Relaxed structures from a DFT study of CH2C(O)CHC(CH2)O adsorbed on Ru(10-11)

They can include metastable forms and reference structures, such as a clean host or a free molecule. Learned potentials proposed many of the starting structures, and made any amorphous part.

A slab (C5H5O2Ru56), relaxed in rev-vdW-DF2 with the first 28 atoms held:
68
Lattice="9.7555 0 0 -4.8777 9.4871 0 0 0 22.5" pbc="T T F"
Ru 3.493 0 6
Ru 8.371 1.355 6
Ru 3.493 2.711 6
Ru -1.385 4.066 6
Ru 3.493 5.421 6
Ru -1.385 6.777 6
Ru 3.493 8.132 6
Ru 0.866 0 6.343
Ru 5.743 1.355 6.343
Ru 0.866 2.711 6.343
Ru 5.744 4.066 6.343
Ru 0.866 5.421 6.343
Ru 5.744 6.777 6.343
Ru 0.866 8.132 6.343
Ru 7.241 0 8.058
Ru 2.363 1.355 8.058
Ru 7.241 2.711 8.058
Ru 2.363 4.066 8.058
Ru -2.515 5.421 8.058
Ru 2.363 6.777 8.058
Ru -2.515 8.132 8.058
Ru 4.614 0 8.401
Ru -0.264 1.355 8.401
Ru 4.614 2.711 8.401
Ru -0.264 4.066 8.401
Ru 4.614 5.421 8.401
Ru -0.264 6.777 8.401
Ru 4.614 8.132 8.401
Ru 6.115 6.782 10.145
Ru 1.23 0.007 10.153
Ru 6.096 1.359 10.153
Ru 1.218 2.72 10.154
Ru 6.107 4.071 10.15
Ru 1.216 5.433 10.157
Ru 1.216 8.134 10.158
Ru 8.347 0.011 10.466
Ru 3.484 1.347 10.501
Ru -1.395 2.729 10.499
Ru 3.469 4.065 10.464
Ru -1.394 5.428 10.481
Ru 3.467 6.781 10.464
Ru -1.392 8.131 10.483
Ru 0.14 1.343 12.13
Ru 5.019 2.734 12.129
Ru 5.004 5.426 12.113
Ru 5.006 8.134 12.113
Ru 5.013 0.021 12.201
Ru 0.136 4.057 12.202
Ru 0.132 6.783 12.182
Ru 7.255 1.38 12.415
Ru 2.378 2.696 12.413
Ru 2.428 5.421 12.416
Ru 2.428 8.142 12.415
Ru 2.337 0.071 12.489
Ru 7.213 4.008 12.482
Ru -2.584 6.78 12.531
O -1.99 5.364 14.017
O -1.983 8.203 14.016
C -0.644 5.475 14.177
C -0.636 8.083 14.173
C -0.018 6.777 14.334
C 0.107 4.255 14.372
C 0.124 9.297 14.369
H 4.434 0.653 14.773
H -0.471 3.416 14.771
H 1.087 4.372 14.849
H 1.105 9.169 14.842
H 0.943 6.775 14.854

A slab (C5H5O2Ru56), relaxed in rev-vdW-DF2 with the first 28 atoms held:
68
Lattice="9.7555 0 0 -4.8777 9.4871 0 0 0 22.5" pbc="T T F"
Ru 3.493 0 6
Ru 8.371 1.355 6
Ru 3.493 2.711 6
Ru -1.385 4.066 6
Ru 3.493 5.421 6
Ru -1.385 6.777 6
Ru 3.493 8.132 6
Ru 0.866 0 6.343
Ru 5.743 1.355 6.343
Ru 0.866 2.711 6.343
Ru 5.744 4.066 6.343
Ru 0.866 5.421 6.343
Ru 5.744 6.777 6.343
Ru 0.866 8.132 6.343
Ru 7.241 0 8.058
Ru 2.363 1.355 8.058
Ru 7.241 2.711 8.058
Ru 2.363 4.066 8.058
Ru -2.515 5.421 8.058
Ru 2.363 6.777 8.058
Ru -2.515 8.132 8.058
Ru 4.614 0 8.401
Ru -0.264 1.355 8.401
Ru 4.614 2.711 8.401
Ru -0.264 4.066 8.401
Ru 4.614 5.421 8.401
Ru -0.264 6.777 8.401
Ru 4.614 8.132 8.401
Ru 1.216 0.008 10.142
Ru 1.231 2.72 10.143
Ru 1.239 5.43 10.148
Ru 1.214 8.136 10.144
Ru 6.096 1.367 10.164
Ru 6.109 4.067 10.168
Ru 6.097 6.786 10.17
Ru 8.344 0.013 10.478
Ru 3.477 1.375 10.495
Ru 8.344 2.714 10.474
Ru 3.515 4.072 10.482
Ru -1.428 5.434 10.49
Ru 3.493 6.768 10.493
Ru -1.415 8.139 10.482
Ru 0.141 1.371 12.129
Ru 0.135 4.074 12.113
Ru 0.149 6.775 12.127
Ru 4.984 8.175 12.135
Ru 0.128 9.466 12.134
Ru 4.996 2.681 12.2
Ru 4.997 5.446 12.175
Ru 2.332 0.018 12.408
Ru 7.263 1.304 12.429
Ru 2.339 8.137 12.415
Ru 2.313 2.663 12.476
Ru 7.348 4.044 12.474
Ru 2.329 5.486 12.492
Ru -2.466 6.853 12.503
O 2.906 4.064 13.983
C 4.266 3.976 14.16
C 4.946 5.256 14.315
C 4.814 2.665 14.369
O 7.145 4.289 14.467
C 6.394 5.375 14.483
H 4.076 1.914 14.667
H 4.333 6.066 14.722
C -2.746 6.664 14.661
H 5.773 2.61 14.884
H -3.393 7.457 15.047
H -1.741 6.639 15.093

A slab (C5H5O2Ru56), relaxed in rev-vdW-DF2 with the first 28 atoms held:
68
Lattice="9.7555 0 0 -4.8777 9.4871 0 0 0 22.5" pbc="T T F"
Ru 3.493 0 6
Ru 8.371 1.355 6
Ru 3.493 2.711 6
Ru -1.385 4.066 6
Ru 3.493 5.421 6
Ru -1.385 6.777 6
Ru 3.493 8.132 6
Ru 0.866 0 6.343
Ru 5.743 1.355 6.343
Ru 0.866 2.711 6.343
Ru 5.744 4.066 6.343
Ru 0.866 5.421 6.343
Ru 5.744 6.777 6.343
Ru 0.866 8.132 6.343
Ru 7.241 0 8.058
Ru 2.363 1.355 8.058
Ru 7.241 2.711 8.058
Ru 2.363 4.066 8.058
Ru -2.515 5.421 8.058
Ru 2.363 6.777 8.058
Ru -2.515 8.132 8.058
Ru 4.614 0 8.401
Ru -0.264 1.355 8.401
Ru 4.614 2.711 8.401
Ru -0.264 4.066 8.401
Ru 4.614 5.421 8.401
Ru -0.264 6.777 8.401
Ru 4.614 8.132 8.401
Ru 6.098 1.36 10.149
Ru 1.215 2.721 10.145
Ru 1.215 5.431 10.124
Ru 1.227 8.131 10.136
Ru 1.217 0.002 10.15
Ru 6.118 4.072 10.182
Ru 6.099 6.788 10.169
Ru 3.462 1.355 10.478
Ru 8.347 2.711 10.486
Ru 3.497 4.084 10.486
Ru -1.416 5.419 10.498
Ru 3.484 6.763 10.495
Ru -1.409 8.143 10.472
Ru 3.477 9.479 10.497
Ru 0.121 1.377 12.142
Ru 5.002 2.684 12.129
Ru 0.146 4.067 12.137
Ru 0.138 6.79 12.13
Ru 0.158 9.476 12.135
Ru 5.008 5.396 12.154
Ru 4.992 8.138 12.18
Ru 2.357 0.042 12.41
Ru 7.213 1.365 12.423
Ru 2.341 2.701 12.41
Ru 7.322 4.047 12.537
Ru 2.325 5.402 12.491
Ru -2.441 6.864 12.483
Ru 2.344 8.192 12.505
O 3.918 7.642 13.972
C 4.904 5.389 14.307
C 3.783 6.321 14.266
O 7.043 4.455 14.498
C 6.342 5.588 14.461
C 2.473 5.853 14.617
C -2.749 6.845 14.635
H 4.605 4.396 14.661
H 1.762 6.619 14.937
H -3.358 7.677 14.995
H -1.745 6.777 15.065
H 2.414 4.912 15.173

A slab (C5H5O2Ru56), relaxed in rev-vdW-DF2 with the first 28 atoms held:
68
Lattice="9.7555 0 0 -4.8777 9.4871 0 0 0 22.5" pbc="T T F"
Ru 3.493 0 6
Ru 8.371 1.355 6
Ru 3.493 2.711 6
Ru -1.385 4.066 6
Ru 3.493 5.421 6
Ru -1.385 6.777 6
Ru 3.493 8.132 6
Ru 0.866 0 6.343
Ru 5.743 1.355 6.343
Ru 0.866 2.711 6.343
Ru 5.744 4.066 6.343
Ru 0.866 5.421 6.343
Ru 5.744 6.777 6.343
Ru 0.866 8.132 6.343
Ru 7.241 0 8.058
Ru 2.363 1.355 8.058
Ru 7.241 2.711 8.058
Ru 2.363 4.066 8.058
Ru -2.515 5.421 8.058
Ru 2.363 6.777 8.058
Ru -2.515 8.132 8.058
Ru 4.614 0 8.401
Ru -0.264 1.355 8.401
Ru 4.614 2.711 8.401
Ru -0.264 4.066 8.401
Ru 4.614 5.421 8.401
Ru -0.264 6.777 8.401
Ru 4.614 8.132 8.401
Ru 1.217 0.005 10.141
Ru 6.097 4.076 10.144
Ru 6.1 6.785 10.131
Ru 6.094 1.364 10.155
Ru 1.219 2.718 10.152
Ru 1.232 5.425 10.171
Ru 1.233 8.144 10.172
Ru 8.342 0.003 10.482
Ru 3.488 1.357 10.496
Ru -1.389 2.721 10.498
Ru 3.47 4.075 10.48
Ru -1.362 5.43 10.491
Ru 3.462 6.782 10.499
Ru -1.36 8.137 10.489
Ru 0.123 1.338 12.143
Ru 4.999 2.739 12.144
Ru 5.015 5.433 12.143
Ru 5.017 8.132 12.141
Ru 4.959 0.022 12.204
Ru 0.083 4.054 12.203
Ru 0.102 6.781 12.176
Ru 2.315 0.003 12.406
Ru 7.24 1.409 12.414
Ru 2.361 2.668 12.415
Ru 7.192 4.078 12.41
Ru -2.562 6.784 12.39
Ru 2.442 5.38 12.476
Ru 2.441 8.181 12.477
C 0.023 6.784 14.339
C -0.069 4.254 14.371
O 2.015 5.404 14.436
C 0.697 5.489 14.369
C 0.695 8.082 14.371
O 2.012 8.168 14.436
C -0.073 9.315 14.374
H -1.115 4.349 14.698
H -1.019 6.783 14.687
H -1.121 9.218 14.698
H 5.319 0.671 14.849
H 0.448 3.412 14.845

A slab (C5H5O2Ru56), relaxed in rev-vdW-DF2 with the first 28 atoms held:
68
Lattice="9.7555 0 0 -4.8777 9.4871 0 0 0 22.5" pbc="T T F"
Ru 3.493 0 6
Ru 8.371 1.355 6
Ru 3.493 2.711 6
Ru -1.385 4.066 6
Ru 3.493 5.421 6
Ru -1.385 6.777 6
Ru 3.493 8.132 6
Ru 0.866 0 6.343
Ru 5.743 1.355 6.343
Ru 0.866 2.711 6.343
Ru 5.744 4.066 6.343
Ru 0.866 5.421 6.343
Ru 5.744 6.777 6.343
Ru 0.866 8.132 6.343
Ru 7.241 0 8.058
Ru 2.363 1.355 8.058
Ru 7.241 2.711 8.058
Ru 2.363 4.066 8.058
Ru -2.515 5.421 8.058
Ru 2.363 6.777 8.058
Ru -2.515 8.132 8.058
Ru 4.614 0 8.401
Ru -0.264 1.355 8.401
Ru 4.614 2.711 8.401
Ru -0.264 4.066 8.401
Ru 4.614 5.421 8.401
Ru -0.264 6.777 8.401
Ru 4.614 8.132 8.401
Ru 1.229 0.016 10.134
Ru 1.218 2.709 10.125
Ru 1.21 5.423 10.148
Ru 6.095 6.785 10.149
Ru 6.112 1.359 10.176
Ru 6.116 4.074 10.174
Ru 1.215 8.143 10.15
Ru 3.49 1.376 10.487
Ru 8.356 2.719 10.478
Ru 3.49 4.057 10.491
Ru -1.41 5.427 10.486
Ru 3.456 6.797 10.485
Ru -1.405 8.137 10.487
Ru 3.473 9.476 10.475
Ru 4.981 0 12.149
Ru 0.162 1.34 12.118
Ru 0.16 4.077 12.133
Ru 4.989 5.452 12.134
Ru 0.129 6.763 12.14
Ru 5.052 8.154 12.136
Ru 5.013 2.738 12.153
Ru 2.342 5.442 12.41
Ru -2.537 6.756 12.418
Ru 2.365 8.1 12.422
Ru 2.347 2.749 12.504
Ru 7.263 4.146 12.494
Ru -2.532 9.453 12.511
Ru 7.321 1.296 12.562
O 3.902 0.449 13.967
O 7.482 2.873 14.191
C 3.877 1.776 14.268
C 5.109 2.546 14.295
C 6.464 1.999 14.411
C 2.618 2.363 14.625
C 6.887 0.658 14.671
H 5.011 3.543 14.741
H 1.252 9.406 14.935
H 1.851 1.669 14.98
H 7.876 0.527 15.114
H 2.658 3.316 15.161
